Relaxed structures from a DFT study of the aqueous cleavage of the Si-O bond of Si(OSi(OH)3)(OH)2-OSi(OH)3 (a cluster model of SiO2) by F⁻; 3 further explicit waters

They can include metastable forms and fragments. Learned potentials proposed many of the starting structures.

The reactants' complex (1 F, 14 H, 13 O and 3 Si atoms, charge -1, singlet), relaxed in B3LYP-D4 in a continuum of water:
31
pbc="F F F"
O 3.557 -1.781 -1.185
Si 2.084 -1.089 -1.123
O 2.4 0.518 -1.253
O 1.156 -1.641 -2.342
O 1.36 -1.393 0.303
Si 0.167 -1.186 1.39
O 0.88 -1.497 2.829
O -1.068 -2.208 1.165
O -0.367 0.35 1.322
Si -0.496 1.796 0.571
O 0.544 2.882 1.187
O -1.988 2.393 0.793
O -0.114 1.583 -1.018
F -2.82 -1.47 -0.497
O -3.957 0.629 0.508
O -1.281 -0.478 -2.259
O 3.103 1.994 1.046
H 3.637 -2.74 -1.083
H 1.582 1.07 -1.302
H 0.223 -1.3 -2.383
H 0.326 -1.516 3.623
H -1.79 -1.939 0.509
H 1.504 2.623 1.18
H -2.752 1.753 0.705
H -0.625 0.896 -1.531
H -3.544 -0.204 0.137
H -4.332 0.369 1.363
H -1.932 -0.888 -1.606
H -1.768 -0.33 -3.083
H 3.029 1.417 0.255
H 3.282 1.387 1.781

The products' complex (1 F, 14 H, 13 O and 3 Si atoms, charge -1, singlet), relaxed in B3LYP-D4 in a continuum of water:
31
pbc="F F F"
O -1.359 -0.852 -1.386
Si -0.617 0.336 -2.234
O 0.835 -0.121 -2.814
O -1.648 0.59 -3.477
O -0.462 1.682 -1.334
Si 0.161 2.449 -0.025
O -1.029 2.677 1.081
O 1.473 1.77 0.534
O 1.13 0.085 2.468
Si -0.184 -0.826 2.191
O -1.492 0.155 2.064
O -0.08 -1.696 0.805
O -0.351 -1.91 3.412
F 0.431 3.958 -0.56
O 2.788 0.161 -0.998
O 2.335 -2.328 -0.027
O -3.46 -0.36 0.347
H -0.873 -1.222 -0.601
H 1.625 -0.017 -2.216
H -1.434 1.277 -4.125
H -1.283 1.85 1.554
H 1.318 0.783 1.751
H -2.271 -0.108 1.496
H 0.83 -2.001 0.503
H -0.456 -1.575 4.315
H 2.333 0.833 -0.382
H 3.65 0.533 -1.236
H 2.602 -1.453 -0.409
H 2.319 -2.942 -0.777
H -2.858 -0.559 -0.406
H -3.975 -1.169 0.483

An intermediate (1 F, 14 H, 13 O and 3 Si atoms, charge -1, singlet), relaxed in B3LYP-D4 in a continuum of water:
31
pbc="F F F"
O -2.849 -0.346 -0.052
Si -1.974 0.272 -1.286
O -0.884 -0.832 -1.831
O -3.133 0.518 -2.426
O -1.256 1.691 -0.951
Si -0.063 2.189 0.125
O -0.487 2.762 1.658
O 1.531 2.142 -0.451
O 0.144 0.592 0.763
Si 0.021 -0.312 2.081
O -0.418 0.601 3.372
O -1.166 -1.445 1.861
O 1.435 -1.062 2.436
F -0.212 3.809 -0.487
O 1.768 -0.244 -1.707
O 2.265 -2.229 0.103
O -0.397 -3.083 -0.163
H -2.347 -0.736 0.7
H 0.078 -0.592 -1.833
H -2.865 0.933 -3.258
H -0.674 3.711 1.687
H 1.781 2.935 -0.947
H -0.532 1.535 3.086
H -0.922 -2.171 1.225
H 1.856 -1.528 1.672
H 1.795 0.651 -1.278
H 2.255 -0.16 -2.54
H 2.216 -1.523 -0.589
H 3.104 -2.693 -0.04
H -0.652 -2.407 -0.829
H 0.578 -2.98 -0.099

A reactant or product on its own (8 H, 10 O and 3 Si atoms, singlet), relaxed in B3LYP-D4 in a continuum of water:
21
pbc="F F F"
O 1.073 -2.016 0.467
Si 1.214 -0.681 1.416
O -0.103 -0.438 2.345
O 2.513 -0.868 2.373
O 1.41 0.538 0.356
Si 0.749 1.548 -0.737
O 1.774 1.749 -1.986
O 0.421 3.015 -0.118
O -0.682 0.932 -1.205
Si -1.71 -0.326 -1.095
O -0.982 -1.737 -1.448
O -2.918 -0.219 -2.176
O -2.22 -0.269 0.472
H 0.995 -2.886 0.89
H -0.952 -0.325 1.865
H 2.686 -0.236 3.087
H 2.214 0.976 -2.373
H 1.152 3.593 0.148
H -0.233 -1.998 -0.869
H -3.505 0.552 -2.172
H -2.897 -0.902 0.76
